Relaxed structures from a DFT study of these cases:
- an O vacancy with 2 N in place of 2 O beside it near the interface of amorphous Al2O3 on bixbyite In2O3(001)
- an O vacancy near the interface of amorphous Al2O3 on bixbyite In2O3(001)

They can include metastable forms and reference structures, such as a clean host or a free molecule. Learned potentials proposed many of the starting structures, and made any amorphous part.

A periodic cell (Al44In48N2O135), relaxed in HSE06:
229
Lattice="10.1571 0 0 0 10.1571 0 0 0 26.5713" pbc="T T T"
O 9.627 3.205 0.009
O 6.458 3.974 0.208
O 1.983 4.49 0.295
O 3.885 9.475 0.375
In 2.682 7.782 0.954
In 7.895 2.682 1.138
In 0.104 4.936 1.108
In 0.225 9.841 1.092
In 7.627 7.758 1.156
In 5.301 0.575 1.263
In 2.723 2.773 1.259
In 5.37 5.433 1.287
O 9.323 1.242 2.121
O 6.321 9.094 2.136
O 1.194 6.43 2.159
O 4.193 4.049 2.253
O 4.008 6.798 2.33
O 1.719 9.175 2.435
O 8.739 4.138 2.497
O 6.799 6.356 2.539
O 9.073 8.673 2.492
O 3.664 1.34 2.565
O 6.497 1.733 2.649
O 1.368 3.63 2.691
In 7.823 0.132 3.341
In 2.643 5.254 3.324
In 9.965 2.691 3.702
In 0.474 7.767 3.66
In 5.505 7.785 3.671
In 4.908 2.689 3.778
In 2.644 0.173 4.009
In 7.779 5.242 4.073
O 1.329 1.719 4.842
O 6.419 3.71 4.836
O 9.084 6.832 4.82
O 3.986 8.745 4.764
O 8.724 1.299 4.881
O 3.636 4.157 4.914
O 1.71 6.375 4.892
O 6.766 9.214 4.86
O 6.293 6.464 5.239
O 1.222 9.134 5.217
O 4.071 1.362 5.289
O 9.181 4.059 5.274
In 0.123 0.52 6.235
In 2.651 2.738 6.233
In 7.744 2.728 6.238
In 5.181 4.939 6.243
In 0.119 5.625 6.237
In 2.634 7.808 6.224
In 7.72 7.81 6.218
In 5.197 9.991 6.21
O 6.304 1.394 7.18
O 1.227 4.088 7.212
O 4.056 6.479 7.206
O 9.138 9.157 7.186
O 3.597 9.245 7.544
O 1.666 1.329 7.574
O 9.068 1.76 7.649
O 6.751 4.163 7.565
O 8.682 6.4 7.573
O 6.364 8.785 7.624
O 3.975 3.72 7.668
O 1.282 6.86 7.656
In 7.704 0.203 8.409
In 2.627 5.291 8.435
In 5.519 2.743 8.757
In 0.425 2.767 8.757
In 4.806 7.841 8.754
In 9.882 7.824 8.78
In 2.633 0.222 9.094
In 7.694 5.307 9.107
O 6.728 1.33 9.941
O 3.962 1.792 9.88
O 9.039 3.742 9.861
O 6.347 6.885 9.859
O 1.262 8.82 9.88
O 8.645 9.246 9.941
O 1.626 4.21 9.991
O 3.561 6.439 9.966
O 1.191 1.424 10.303
O 6.266 4.116 10.305
O 4.041 9.198 10.315
O 9.106 6.503 10.367
In 5.161 0.578 11.306
In 2.591 2.754 11.28
In 7.707 2.783 11.281
In 0.022 4.94 11.342
In 5.159 5.659 11.272
In 2.591 7.897 11.299
In 7.63 7.854 11.331
In 0.055 10.08 11.283
O 4.028 4.109 12.24
O 9.13 1.479 12.263
O 1.129 6.497 12.407
O 6.195 9.194 12.361
O 3.557 1.37 12.621
O 6.656 6.415 12.627
O 8.986 8.902 12.628
O 6.375 1.853 12.66
O 1.262 3.711 12.739
O 8.625 4.189 12.654
O 3.884 6.888 12.659
O 1.633 9.288 12.655
In 2.609 5.316 13.393
In 7.652 0.277 13.485
In 4.802 2.833 13.783
In 0.28 7.897 13.768
In 9.907 2.743 13.915
In 5.33 7.733 13.924
In 2.764 0.269 14.212
In 7.684 5.306 14.23
O 8.758 7.127 14.736
O 9.006 1.053 14.954
O 3.645 4.521 15.008
O 1.561 1.845 15.116
O 6.318 3.775 15.112
O 6.743 9.169 15.068
N 4.898 1.371 15.297
O 9.262 4.24 15.266
O 6.068 6.336 15.298
N 3.824 8.839 15.281
O 1.054 9.256 15.286
O 1.917 6.614 15.412
Al 7.909 8.101 15.936
Al 5.235 9.876 15.881
Al 10.031 0.197 16.094
Al 2.266 8.199 16.1
Al 5.969 2.44 16.254
Al 2.75 5.317 16.285
Al 5.545 5.054 16.418
O 1.389 4.257 16.697
Al 1.619 2.445 16.753
Al 9.843 4.856 16.772
O 9.121 9.056 16.872
O 4.939 3.488 17.239
O 7.251 4.871 17.359
O 3.99 5.846 17.42
O 9.465 6.45 17.366
O 7.05 7.63 17.366
O 0.623 1.099 17.458
O 7.141 1.99 17.525
O 5.662 9.89 17.567
O 1.56 8.297 17.807
O 9.532 3.76 18.217
Al 7.767 3.451 18.313
Al 7.758 6.319 18.288
Al 9.851 8.044 18.253
O 2.365 2.709 18.38
Al 5.954 8.331 18.538
Al 4.086 3.072 18.669
Al 6.519 0.775 18.753
O 4.261 8.083 18.862
Al 0.808 0.643 19.218
Al 2.627 8.549 19.229
Al 0.871 3.53 19.26
Al 4.114 6.296 19.305
O 6.164 6.416 19.267
O 4.95 1.671 19.433
O 9.817 9.462 19.514
O 8.826 7.054 19.58
O 6.848 9.364 19.637
O 2.463 0.099 19.695
O 4.116 4.455 19.747
O 6.893 3.822 19.771
O 7.739 1.379 20.054
O 0.301 2.082 20.127
O 2.451 7.078 20.144
O 1.352 4.819 20.168
Al 8.307 9.761 20.641
Al 6.149 5.285 20.69
Al 3.998 0.874 20.802
Al 6.569 2.489 20.979
O 4.654 6.328 21.186
Al 8.659 6.8 21.33
Al 1.694 6.024 21.428
O 3.173 2.345 21.537
Al 3.85 4.049 21.474
Al 9.323 2.208 21.552
O 5.596 1.176 21.785
O 7.474 5.614 21.791
O 3.789 9.459 21.794
O 5.562 3.905 21.852
O 7.925 8.366 21.856
O 9.262 0.47 21.988
O 10.144 6.171 22.061
O 7.83 2.869 22.16
Al 4.07 7.661 22.177
O 0.18 3.351 22.498
O 2.554 4.618 22.49
Al 1.855 2.834 22.781
O 2.465 7.262 22.757
O 1.54 0.956 22.988
Al 7.05 4.174 23.159
Al 2.991 10.138 23.214
Al 0.053 0.054 23.413
Al 10.047 4.95 23.388
Al 6.978 8.296 23.386
Al 5.776 1.166 23.526
O 5.263 7.713 23.532
O 0.183 8.553 23.97
O 6.939 10.012 24.029
O 4.148 0.907 24.155
O 6.226 2.704 24.219
O 8.534 4.669 24.204
O 6.214 5.361 24.202
Al 1.829 7.636 24.437
O 8.013 7.398 24.469
O 1.691 3.195 24.567
O 0.95 5.864 24.557
O 2.572 9.285 24.64
O 9.528 1.052 24.777
Al 4.896 6.335 24.894
Al 2.379 4.884 25.214
O 4.151 4.563 25.269
Al 7.576 5.825 25.262
Al 7.971 0.358 25.403
O 3.18 6.774 25.442
Al 9.523 7.797 25.43
Al 0.511 2.27 25.553
Al 5.298 3.251 25.611
Al 3.248 0.447 25.757
O 6.072 6.706 26.308
O 8.656 9.158 26.335
O 0.914 8.106 26.377
O 1.625 1.176 26.506
O 4.241 1.996 26.457
O 6.984 1.157 26.555
O 8.844 6.349 26.567

A periodic cell (Al44In48N2O135), relaxed in HSE06:
229
Lattice="10.1571 0 0 0 10.1571 0 0 0 26.5713" pbc="T T T"
O 9.623 3.193 0.006
O 6.456 3.965 0.206
O 1.977 4.481 0.281
O 3.88 9.465 0.37
In 2.676 7.776 0.951
In 7.891 2.674 1.134
In 0.102 4.928 1.102
In 7.622 7.753 1.147
In 0.22 9.835 1.085
In 5.294 0.571 1.258
In 2.717 2.77 1.251
In 5.366 5.428 1.281
O 9.319 1.239 2.115
O 6.315 9.091 2.125
O 4.184 4.048 2.244
O 1.188 6.428 2.153
O 4.002 6.796 2.324
O 1.712 9.174 2.429
O 8.732 4.138 2.488
O 6.791 6.358 2.53
O 9.066 8.672 2.482
O 3.656 1.339 2.556
O 6.487 1.732 2.64
O 1.361 3.631 2.681
In 7.817 0.134 3.333
In 2.633 5.258 3.32
In 9.953 2.7 3.696
In 0.466 7.771 3.654
In 5.491 7.794 3.661
In 4.898 2.694 3.77
In 2.627 0.183 4.002
In 7.77 5.253 4.063
O 1.315 1.732 4.838
O 6.405 3.727 4.817
O 9.069 6.846 4.812
O 3.97 8.756 4.757
O 6.75 9.227 4.846
O 8.71 1.313 4.87
O 3.625 4.168 4.906
O 1.697 6.387 4.887
O 6.278 6.479 5.226
O 1.204 9.148 5.21
O 4.047 1.376 5.278
O 9.171 4.075 5.265
In 0.106 0.539 6.228
In 2.634 2.754 6.226
In 7.728 2.751 6.226
In 5.165 4.96 6.231
In 0.102 5.645 6.235
In 2.615 7.826 6.221
In 7.702 7.829 6.205
In 5.175 10.007 6.197
O 6.28 1.42 7.144
O 1.213 4.109 7.204
O 4.039 6.499 7.202
O 9.117 9.178 7.176
O 6.735 4.194 7.545
O 3.569 9.27 7.541
O 1.644 1.352 7.574
O 9.052 1.785 7.635
O 8.662 6.429 7.564
O 6.339 8.805 7.605
O 3.954 3.741 7.657
O 1.26 6.882 7.653
In 7.678 0.229 8.377
In 2.609 5.313 8.427
In 0.407 2.792 8.749
In 5.498 2.772 8.738
In 4.78 7.875 8.747
In 9.855 7.852 8.78
In 2.59 0.243 9.1
In 7.663 5.359 9.097
O 9.024 3.79 9.83
O 6.704 1.362 9.884
O 3.923 1.824 9.88
O 6.318 6.945 9.867
O 1.22 8.854 9.879
O 8.605 9.285 9.929
O 1.607 4.238 9.987
O 3.537 6.468 9.961
O 1.147 1.456 10.319
O 6.243 4.172 10.263
O 4.003 9.229 10.313
O 9.074 6.549 10.369
In 7.702 2.829 11.226
In 5.132 0.626 11.276
In 2.569 2.786 11.289
In 0.006 4.982 11.324
In 5.135 5.688 11.264
In 2.556 7.913 11.277
In 7.582 7.934 11.345
In 10.112 10.135 11.288
O 4.006 4.146 12.231
O 9.052 1.526 12.293
O 1.115 6.523 12.4
O 6.132 9.27 12.39
O 6.295 1.993 12.502
O 8.62 4.234 12.626
O 6.63 6.455 12.619
O 1.566 9.311 12.611
O 3.531 1.412 12.67
O 1.241 3.738 12.742
O 3.853 6.93 12.671
O 8.9 8.971 12.651
In 2.599 5.335 13.397
In 7.404 0.443 13.644
In 0.198 7.931 13.698
In 4.813 2.845 13.79
In 9.884 2.753 13.891
In 5.332 7.733 13.92
In 2.652 0.215 14.124
In 7.681 5.316 14.193
O 8.794 7.059 14.74
O 8.998 1.079 14.98
N 5.57 1.252 15.025
O 3.646 4.433 14.978
O 1.628 1.83 15.114
O 6.38 3.821 15.087
O 6.752 9.004 15.083
O 9.255 4.21 15.276
O 6.04 6.317 15.305
N 3.79 8.965 15.301
O 1.001 9.219 15.26
O 2.028 6.599 15.417
Al 5.316 9.848 15.862
Al 7.934 8.004 15.951
Al 9.993 0.171 16.098
Al 2.254 8.212 16.083
Al 6.243 2.42 16.187
Al 2.796 5.264 16.27
Al 5.582 4.99 16.406
Al 1.606 2.428 16.745
O 1.403 4.244 16.678
Al 9.859 4.843 16.764
O 9.106 9.023 16.881
O 5.001 3.312 17.13
O 0.618 1.075 17.448
O 7.263 4.821 17.39
O 4.054 5.714 17.417
O 9.455 6.435 17.353
O 7.051 7.587 17.385
O 7.276 1.964 17.562
O 5.676 9.899 17.564
O 1.555 8.279 17.792
O 9.59 3.772 18.244
O 2.408 2.685 18.345
Al 7.755 6.284 18.312
Al 9.851 8.019 18.255
Al 7.839 3.432 18.363
Al 5.961 8.327 18.526
Al 4.149 3.029 18.607
Al 6.56 0.764 18.757
O 4.267 8.026 18.802
Al 0.821 0.609 19.206
Al 2.642 8.515 19.204
Al 0.934 3.499 19.27
Al 4.154 6.244 19.287
O 6.173 6.383 19.292
O 4.993 1.647 19.433
O 9.826 9.433 19.512
O 8.842 7.016 19.584
O 6.864 9.345 19.63
O 2.486 0.069 19.666
O 4.189 4.399 19.71
O 6.939 3.793 19.798
O 7.768 1.352 20.086
O 0.325 2.052 20.115
O 2.462 7.059 20.133
O 1.475 4.759 20.188
Al 8.323 9.732 20.648
Al 6.157 5.244 20.704
Al 4.012 0.854 20.791
Al 6.575 2.459 20.996
O 4.635 6.276 21.181
Al 8.668 6.769 21.336
Al 3.846 4.025 21.442
Al 1.725 6.004 21.436
Al 9.324 2.175 21.537
O 3.175 2.319 21.516
O 5.601 1.145 21.789
O 7.479 5.589 21.804
O 3.796 9.433 21.78
O 5.562 3.87 21.852
O 7.932 8.338 21.852
O 9.282 0.439 21.986
O 0.004 6.128 22.038
O 7.837 2.833 22.179
Al 4.074 7.633 22.165
O 0.189 3.326 22.473
O 2.583 4.588 22.512
O 2.469 7.24 22.749
Al 1.865 2.813 22.773
O 1.552 0.937 22.985
Al 7.057 4.143 23.169
Al 3.001 10.115 23.204
Al 0.068 0.036 23.416
Al 10.056 4.918 23.38
Al 6.983 8.274 23.381
Al 5.78 1.144 23.53
O 5.27 7.686 23.515
O 0.187 8.53 23.962
O 6.942 9.989 24.026
O 4.151 0.886 24.151
O 6.229 2.681 24.224
O 8.544 4.646 24.204
O 6.22 5.335 24.204
Al 1.831 7.617 24.432
O 0.951 5.848 24.544
O 8.018 7.375 24.461
O 1.679 3.181 24.558
O 2.574 9.266 24.63
O 9.531 1.035 24.773
Al 4.898 6.312 24.888
Al 2.38 4.868 25.199
O 4.152 4.547 25.268
Al 7.581 5.805 25.26
Al 7.973 0.344 25.398
O 3.183 6.758 25.429
Al 9.525 7.779 25.425
Al 0.506 2.259 25.55
Al 5.298 3.238 25.61
Al 3.243 0.433 25.75
O 6.072 6.695 26.3
O 8.658 9.142 26.325
O 4.237 1.985 26.449
O 0.916 8.092 26.368
O 6.984 1.143 26.55
O 1.621 1.163 26.498
O 8.845 6.337 26.563

A periodic cell (Al44In48N2O135, charge +2, net moment 2 μB), relaxed in HSE06:
229
Lattice="10.1571 0 0 0 10.1571 0 0 0 26.5713" pbc="T T T"
O 8.839 6.434 0.014
O 6.519 4.105 0.12
O 1.997 4.563 0.336
O 3.897 9.555 0.338
In 2.712 7.848 0.972
In 7.905 2.752 1.113
In 0.107 5.002 1.124
In 0.242 9.905 1.09
In 5.327 0.62 1.231
In 7.64 7.806 1.176
In 2.743 2.817 1.265
In 5.379 5.475 1.278
O 9.327 1.287 2.086
O 1.226 6.475 2.144
O 6.326 9.131 2.132
O 4.24 4.066 2.243
O 4.026 6.819 2.325
O 1.736 9.203 2.407
O 3.691 1.352 2.545
O 8.766 4.155 2.486
O 6.825 6.367 2.537
O 9.101 8.706 2.49
O 6.532 1.76 2.613
O 1.394 3.647 2.702
In 7.828 0.137 3.317
In 2.684 5.252 3.303
In 0.483 7.756 3.646
In 10.008 2.661 3.678
In 5.549 7.759 3.663
In 4.932 2.665 3.755
In 2.704 0.133 3.98
In 7.797 5.198 4.059
O 4.021 8.688 4.743
O 1.364 1.648 4.811
O 6.463 3.638 4.826
O 9.126 6.765 4.792
O 8.773 1.229 4.854
O 3.665 4.094 4.895
O 1.734 6.312 4.868
O 6.816 9.153 4.853
O 6.328 6.392 5.23
O 1.278 9.059 5.191
O 4.131 1.288 5.269
O 9.206 3.979 5.25
In 0.165 0.419 6.181
In 2.698 2.635 6.19
In 7.791 2.62 6.202
In 5.232 4.834 6.208
In 0.172 5.517 6.187
In 2.685 7.708 6.179
In 7.77 7.71 6.187
In 5.244 9.898 6.191
O 6.376 1.262 7.169
O 1.26 3.952 7.178
O 4.098 6.352 7.156
O 9.213 9.027 7.173
O 1.726 1.179 7.547
O 6.792 4.017 7.546
O 8.736 6.264 7.534
O 3.668 9.098 7.508
O 9.117 1.619 7.609
O 4.035 3.583 7.636
O 1.348 6.723 7.623
O 6.434 8.659 7.619
In 7.799 0.041 8.372
In 2.675 5.126 8.359
In 0.503 2.563 8.703
In 5.569 2.578 8.701
In 4.891 7.651 8.685
In 9.951 7.664 8.722
In 2.675 0.015 9.037
In 7.778 5.103 9.045
O 4.037 1.56 9.791
O 9.108 3.493 9.838
O 6.42 6.659 9.807
O 6.813 1.117 9.915
O 1.726 3.96 9.938
O 3.634 6.204 9.895
O 1.339 8.612 9.869
O 8.752 9.073 9.968
O 1.218 1.182 10.315
O 6.373 3.878 10.304
O 9.187 6.272 10.288
O 4.108 8.952 10.252
In 5.244 0.311 11.178
In 2.676 2.466 11.208
In 7.784 2.487 11.227
In 0.15 4.713 11.192
In 5.22 5.42 11.175
In 2.668 7.639 11.21
In 7.765 7.605 11.233
In 0.185 9.784 11.343
O 4.099 3.823 12.17
O 6.372 8.956 12.214
O 1.179 6.242 12.267
O 9.209 1.144 12.436
O 3.645 0.967 12.502
O 8.803 3.878 12.549
O 4.012 6.636 12.542
O 6.732 6.213 12.566
O 6.431 1.553 12.652
O 1.393 3.455 12.708
O 9.134 8.508 12.718
O 1.717 8.926 12.706
In 2.677 5.128 13.213
In 7.739 10.05 13.406
In 4.755 2.402 13.622
In 10.049 2.567 13.817
In 5.37 7.742 13.792
In 7.725 4.989 13.884
In 0.447 7.531 13.88
In 3.19 9.623 14.126
O 6.252 3.462 14.829
O 3.709 4.548 14.866
O 8.999 6.297 14.956
O 7.231 8.498 15.001
O 1.911 6.46 15.137
O 6.075 6.122 15.236
O 7.827 0.874 15.29
N 3.775 1.352 15.29
O 0.698 1.475 15.348
O 8.834 3.622 15.337
O 1.282 8.909 15.517
Al 7.499 2.524 15.736
Al 5.253 4.641 15.719
Al 7.536 6.926 15.944
O 1.134 4.156 16.203
Al 2.643 5.107 16.199
N 3.256 1.831 16.298
Al 0.413 0.046 16.392
Al 7.496 9.581 16.413
Al 9.619 5.075 16.595
Al 1.558 7.479 16.672
Al 1.5 2.452 16.755
O 9.162 9.345 17.031
O 7.855 5.482 17.113
O 4.39 4.298 17.163
O 0.015 6.757 17.233
O 6.227 0.041 17.417
O 6.996 2.626 17.383
O 2.701 6.317 17.523
O 7.115 7.85 17.457
O 0.73 1.155 17.742
O 1.421 8.647 18.114
O 9.553 3.999 18.197
O 2.159 3.175 18.365
Al 9.803 8.228 18.42
Al 3.922 3.345 18.542
Al 7.83 3.701 18.523
Al 6.456 1.286 18.629
Al 7.446 6.462 18.631
Al 5.977 8.761 18.721
O 4.288 8.956 18.801
Al 2.726 5.973 19.236
O 4.838 1.988 19.322
Al 0.762 3.775 19.293
Al 2.709 8.911 19.345
O 6.954 4.907 19.408
Al 0.744 0.824 19.464
O 8.872 7.141 19.567
O 7.525 2.325 19.699
O 3.891 4.703 19.709
O 6.189 7.217 19.67
O 9.748 9.63 19.727
O 6.919 9.977 19.739
O 2.387 0.411 19.955
O 1.319 5.235 20.037
O 0.216 2.358 20.231
O 2.455 7.396 20.286
Al 3.956 1.106 20.787
Al 6.011 5.779 20.752
Al 8.314 9.786 20.796
Al 6.484 2.68 21.07
Al 8.641 6.905 21.355
Al 3.868 4.417 21.512
O 3.229 2.609 21.615
O 5.603 4.095 21.619
O 4.496 6.276 21.577
O 5.601 1.32 21.744
Al 9.349 2.441 21.702
Al 1.667 6.327 21.663
O 3.808 9.607 21.826
O 7.401 5.826 21.871
O 7.916 8.456 21.905
O 9.13 0.695 22.023
O 7.821 3.102 22.116
O 10.1 6.298 22.119
Al 4.033 7.826 22.264
O 2.435 4.824 22.456
O 0.195 3.542 22.6
Al 1.893 3.01 22.811
O 1.488 1.102 22.919
O 2.4 7.504 22.865
Al 7.039 4.393 23.137
Al 2.943 0.126 23.203
Al 0.024 0.196 23.424
Al 5.749 1.271 23.513
Al 10.024 5.101 23.49
Al 6.951 8.396 23.452
O 5.234 7.893 23.612
O 0.11 8.694 23.974
O 6.946 10.14 24.01
O 4.129 1.027 24.136
O 6.163 2.861 24.114
O 8.492 4.791 24.231
O 6.169 5.502 24.2
O 7.975 7.481 24.513
O 1.745 3.304 24.595
O 0.944 5.985 24.612
Al 1.785 7.827 24.571
O 2.493 9.484 24.654
O 9.531 1.188 24.78
Al 4.878 6.477 24.926
O 4.145 4.696 25.292
Al 2.378 5.006 25.275
Al 7.518 5.892 25.332
Al 7.984 0.46 25.401
Al 9.479 7.893 25.441
O 3.17 6.912 25.486
Al 0.542 2.379 25.571
Al 5.3 3.367 25.573
Al 3.259 0.572 25.759
O 6.06 6.801 26.336
O 0.919 8.179 26.334
O 4.265 2.099 26.439
O 8.656 9.266 26.35
O 1.637 1.28 26.527
O 6.961 1.281 26.499
O 9.632 3.312 26.561

A periodic cell (Al44In48O138), relaxed in r2SCAN:
230
Lattice="10.1571 0 0 0 10.1571 0 0 0 26.5713" pbc="T T T"
O 6.562 4.045 0.118
O 1.952 4.564 0.192
O 3.862 9.447 0.322
In 2.64 7.751 0.911
In 0.085 4.972 1.017
In 7.873 2.699 1.137
In 7.578 7.742 1.129
In 0.196 9.824 1.064
In 5.257 0.565 1.246
In 2.703 2.831 1.171
In 5.284 5.419 1.164
O 9.298 1.24 2.095
O 1.171 6.441 2.121
O 6.292 9.099 2.121
O 4.189 4.035 2.219
O 3.975 6.79 2.289
O 1.704 9.157 2.401
O 3.635 1.351 2.522
O 8.749 4.155 2.472
O 6.742 6.323 2.489
O 9.051 8.655 2.455
O 6.483 1.74 2.623
O 1.366 3.639 2.636
In 7.809 0.126 3.314
In 2.636 5.252 3.287
In 0.465 7.765 3.635
In 5.488 7.753 3.632
In 4.894 2.687 3.744
In 9.971 2.696 3.66
In 2.641 0.168 3.963
In 7.768 5.238 4.027
O 3.985 8.732 4.734
O 1.332 1.724 4.818
O 6.422 3.694 4.814
O 9.084 6.822 4.788
O 6.768 9.198 4.837
O 8.726 1.286 4.855
O 3.635 4.157 4.894
O 1.714 6.366 4.866
O 9.191 4.049 5.247
O 6.297 6.453 5.217
O 1.231 9.128 5.195
O 4.074 1.348 5.262
In 0.136 0.517 6.203
In 2.667 2.726 6.209
In 7.76 2.715 6.209
In 5.2 4.918 6.22
In 0.137 5.604 6.207
In 2.653 7.796 6.196
In 7.733 7.795 6.189
In 5.211 9.98 6.182
O 6.316 1.382 7.161
O 1.252 4.074 7.202
O 4.082 6.46 7.189
O 9.164 9.141 7.16
O 6.781 4.15 7.549
O 8.713 6.386 7.542
O 3.623 9.228 7.528
O 1.697 1.308 7.57
O 9.098 1.753 7.629
O 1.321 6.842 7.638
O 6.393 8.77 7.61
O 4.003 3.687 7.663
In 7.737 0.189 8.379
In 2.667 5.271 8.426
In 0.478 2.733 8.748
In 4.846 7.815 8.734
In 9.932 7.816 8.744
In 5.559 2.735 8.755
In 2.662 0.199 9.085
In 7.745 5.283 9.08
O 6.399 6.861 9.833
O 6.786 1.321 9.915
O 3.999 1.776 9.926
O 9.101 3.708 9.853
O 1.311 8.797 9.873
O 8.706 9.248 9.925
O 1.695 4.166 9.989
O 3.619 6.406 9.969
O 1.235 1.403 10.344
O 6.338 4.099 10.307
O 9.177 6.474 10.318
O 4.071 9.182 10.295
In 5.196 0.553 11.272
In 2.65 2.727 11.335
In 7.784 2.759 11.262
In 0.118 4.927 11.3
In 5.243 5.654 11.289
In 7.718 7.826 11.274
In 2.658 7.864 11.286
In 0.102 10.035 11.291
O 4.116 4.085 12.227
O 6.273 9.177 12.216
O 1.21 6.484 12.328
O 9.179 1.426 12.362
O 6.413 1.83 12.586
O 8.74 4.176 12.635
O 6.792 6.41 12.611
O 9.079 8.813 12.637
O 4.006 6.931 12.685
O 1.662 9.234 12.655
O 3.575 1.339 12.819
O 1.373 3.714 12.785
In 7.678 0.195 13.419
In 2.704 5.355 13.396
In 4.898 2.724 13.759
In 0.379 7.788 13.803
In 9.975 2.794 13.928
In 5.492 7.853 13.906
In 7.859 5.369 14.192
In 2.502 0.128 14.288
O 3.906 4.45 14.896
O 8.906 7.043 14.896
O 6.966 9.043 14.863
O 6.619 3.676 14.989
O 4.138 9.162 14.986
O 1.027 1.476 15.099
O 8.635 1.221 15.186
O 5.772 1.367 15.187
O 6.068 6.27 15.239
O 2.06 6.359 15.233
O 9.287 4.178 15.341
O 1.067 8.972 15.441
Al 7.232 2.152 15.774
Al 5.477 4.762 15.802
Al 7.977 8.155 15.934
Al 4.735 0.275 16.069
Al 10.098 0.263 16.11
O 3.301 1.289 16.283
Al 2.883 5.03 16.349
O 1.485 3.96 16.456
Al 1.636 7.408 16.664
Al 1.856 2.198 16.786
Al 9.921 4.853 16.871
O 9.091 9.149 16.92
O 4.57 4.16 17.169
O 0.118 6.596 17.261
O 7.031 7.676 17.324
O 7.929 4.969 17.394
O 7.31 2.177 17.534
O 5.622 10.034 17.504
O 0.582 1.155 17.56
O 2.95 6.301 17.604
O 1.403 8.631 17.992
Al 7.483 6.341 18.342
Al 9.802 8.186 18.348
O 2.422 2.858 18.526
Al 8.049 3.534 18.468
O 9.844 3.928 18.498
Al 5.866 8.463 18.453
Al 4.146 3.272 18.604
Al 6.522 0.922 18.678
O 4.177 8.245 18.909
O 5.948 6.514 19.178
Al 0.726 0.738 19.296
Al 3.779 6.452 19.288
Al 2.572 8.791 19.276
O 4.994 1.863 19.375
O 8.742 7.051 19.431
Al 1.124 3.594 19.538
O 6.811 9.48 19.55
O 9.711 9.565 19.635
O 6.851 3.972 19.662
O 4.177 4.629 19.717
O 2.433 0.311 19.765
O 7.701 1.519 19.992
O 2.182 7.294 20.105
O 0.321 2.171 20.278
Al 5.889 5.334 20.577
O 1.83 4.754 20.683
Al 8.194 9.915 20.654
Al 3.935 1.04 20.766
Al 6.487 2.617 20.893
O 4.397 6.421 21.17
Al 8.481 6.878 21.223
Al 1.537 6.366 21.441
O 3.089 2.457 21.531
Al 3.618 4.251 21.508
O 5.561 1.25 21.721
Al 9.322 2.324 21.665
O 7.245 5.758 21.669
O 5.435 3.974 21.77
O 7.824 8.453 21.79
O 3.731 9.526 21.765
O 9.982 6.218 21.937
O 9.109 0.588 22.05
O 7.787 3.047 22.05
Al 3.999 7.768 22.212
O 0.221 3.437 22.601
O 2.354 7.335 22.74
O 1.454 0.967 22.945
Al 1.904 2.834 22.939
Al 6.899 4.277 23.057
O 2.839 4.478 23.108
Al 2.911 0.021 23.18
Al 10.128 0.08 23.401
Al 9.934 5.028 23.358
Al 6.911 8.344 23.352
Al 5.705 1.217 23.471
O 5.195 7.795 23.526
O 0.096 8.569 23.922
O 6.868 10.058 23.996
O 4.077 0.948 24.107
O 6.155 2.762 24.146
O 8.404 4.73 24.111
O 6.088 5.426 24.141
O 7.933 7.408 24.414
O 0.876 5.872 24.482
Al 1.737 7.666 24.474
O 2.503 9.317 24.608
O 1.703 3.023 24.71
O 9.468 1.045 24.791
Al 4.843 6.408 24.899
Al 2.424 4.811 25.028
Al 7.474 5.818 25.24
O 3.134 6.8 25.34
Al 7.897 0.367 25.389
Al 9.433 7.794 25.38
Al 0.451 2.206 25.611
Al 5.332 3.254 25.623
O 4.217 4.635 25.584
Al 3.208 0.45 25.734
O 6.046 6.778 26.273
O 0.87 8.065 26.29
O 8.594 9.158 26.307
O 4.227 1.988 26.425
O 6.913 1.204 26.516
O 8.792 6.352 26.507
O 1.572 1.11 26.555
O 9.579 3.211 26.56
